Relaxed crystal structures

Rb5TaTl2As4 (Pnma), relaxed in r2SCAN+rVV10:
{"group": "Pnma", "cell": {"a": 19.159, "b": 11.066, "c": 7.708}, "sites": [["Rb", "4c", 0.0216, 0.25, 0.1027], ["Rb", "8d", 0.078, 0.0254, 0.6962], ["Rb", "8d", 0.2483, 0.5511, 0.4801], ["Ta", "4c", 0.3369, 0.25, 0.5831], ["Tl", "4c", 0.1855, 0.25, 0.3185], ["Tl", "4c", 0.4463, 0.25, 0.9277], ["As", "4c", 0.2103, 0.25, 0.6685], ["As", "4c", 0.3355, 0.25, 0.2633], ["As", "8d", 0.102, 0.5682, 0.198]]}

TlAl3As4 (I-42m), relaxed in r2SCAN+rVV10:
{"group": "I-42m", "cell": {"a": 5.793, "c": 11.565}, "sites": [["Tl", "2a", 0, 0, 0], ["Al", "2b", 0, 0, 0.5], ["Al", "4d", 0, 0.5, 0.25], ["As", "8i", 0.2674, 0.2674, 0.1322]]}

TlGaAl2As4 (I-42m), relaxed in r2SCAN+rVV10:
{"group": "I-42m", "cell": {"a": 5.803, "c": 11.506}, "sites": [["Tl", "2a", 0, 0, 0], ["Ga", "2b", 0, 0, 0.5], ["Al", "4d", 0, 0.5, 0.25], ["As", "8i", 0.2672, 0.2672, 0.1322]]}

ZnTlAlSiAs4 (I-4), relaxed in r2SCAN+rVV10:
{"group": "I-4", "cell": {"a": 5.752, "c": 11.383}, "sites": [["Tl", "2a", 0, 0, 0], ["Al", "2b", 0, 0, 0.5], ["Zn", "2c", 0, 0.5, 0.25], ["Si", "2d", 0, 0.5, 0.75], ["As", "8g", 0.2749, 0.2586, 0.135]]}

TlGaAl2As4 (I-4), relaxed in r2SCAN+rVV10:
{"group": "I-4", "cell": {"a": 5.785, "c": 11.585}, "sites": [["Tl", "2a", 0, 0, 0], ["Al", "2b", 0, 0, 0.5], ["Ga", "2c", 0, 0.5, 0.25], ["Al", "2d", 0, 0.5, 0.75], ["As", "8g", 0.267, 0.267, 0.1319]]}

TlAl3As4 (Pmn21), relaxed in r2SCAN+rVV10:
{"group": "Pmn2_1", "cell": {"a": 8.166, "b": 7.063, "c": 6.731}, "sites": [["Tl", "2a", 0, 0.8342, 0], ["Al", "2a", 0, 0.1732, 0.4974], ["Al", "4b", 0.2507, 0.3356, -0.0038], ["As", "2a", 0, 0.8389, 0.3996], ["As", "2a", 0, 0.1914, 0.8622], ["As", "4b", 0.2339, 0.3433, 0.3609]]}

TlInAl2As4 (I-4), relaxed in r2SCAN+rVV10:
{"group": "I-4", "cell": {"a": 5.903, "c": 11.746}, "sites": [["Tl", "2a", 0, 0, 0], ["Al", "2b", 0, 0, 0.5], ["In", "2c", 0, 0.5, 0.25], ["Al", "2d", 0, 0.5, 0.75], ["As", "8g", 0.2804, 0.2544, 0.1269]]}

TlAl2As3 (Cc), relaxed in r2SCAN+rVV10:
{"group": "Cc", "cell": {"a": 7.136, "b": 12.393, "c": 7.131, "beta": 109.29}, "sites": [["Tl", "4a", 0, 0.0872, 0], ["Al", "4a", -0.0018, 0.4172, 0], ["Al", "4a", -0.0013, 0.7456, -0.0012], ["As", "4a", 0.3981, 0.0818, 0.1351], ["As", "4a", 0.359, 0.4046, 0.1048], ["As", "4a", 0.3638, 0.7637, 0.1325]]}

Tl3Al5As8 (P-4), relaxed in r2SCAN+rVV10:
{"group": "P-4", "cell": {"a": 5.863, "c": 11.69}, "sites": [["Tl", "1a", 0, 0, 0], ["Tl", "2g", 0, 0.5, 0.2554], ["Al", "1b", 0, 0, 0.5], ["Al", "1c", 0.5, 0.5, 0], ["Al", "1d", 0.5, 0.5, 0.5], ["Al", "2g", 0, 0.5, 0.7443], ["As", "4h", 0.2834, 0.2484, 0.1277], ["As", "4h", 0.2657, 0.7686, 0.385]]}

MgTlAlGeAs4 (I-4), relaxed in r2SCAN+rVV10:
{"group": "I-4", "cell": {"a": 5.936, "c": 11.448}, "sites": [["Tl", "2a", 0, 0, 0], ["Al", "2b", 0, 0, 0.5], ["Mg", "2c", 0, 0.5, 0.25], ["Ge", "2d", 0, 0.5, 0.75], ["As", "8g", 0.2795, 0.255, 0.1291]]}

TlAl2As3 (Cmc21), relaxed in r2SCAN+rVV10:
{"group": "Cmc2_1", "cell": {"a": 12.332, "b": 7.13, "c": 6.772}, "sites": [["Tl", "4a", 0, 0.1746, 0.5], ["Al", "8b", 0.1702, 0.3362, -0.002], ["As", "8b", 0.1794, 0.3464, 0.3609], ["As", "4a", 0, 0.1899, 0.8967]]}

TlGaAl2As4 (P-421m), relaxed in r2SCAN+rVV10:
{"group": "P-42_1m", "cell": {"a": 5.56, "c": 12.656}, "sites": [["Tl", "2c", 0, 0.5, 0.4475], ["Ga", "2c", 0, 0.5, -0.0146], ["Al", "4d", 0, 0, 0.2272], ["As", "4e", 0.2319, 0.7319, 0.1129], ["As", "4e", 0.162, 0.662, 0.6638]]}

TlGaAl2As4 (Pmn21), relaxed in r2SCAN+rVV10:
{"group": "Pmn2_1", "cell": {"a": 8.173, "b": 7.047, "c": 6.73}, "sites": [["Tl", "2a", 0, 0.8341, 0], ["Ga", "2a", 0, 0.1733, 0.4982], ["Al", "4b", 0.2509, 0.3348, -0.0033], ["As", "2a", 0, 0.8391, 0.3993], ["As", "2a", 0, 0.1917, 0.8628], ["As", "4b", 0.2338, 0.3432, 0.3616]]}
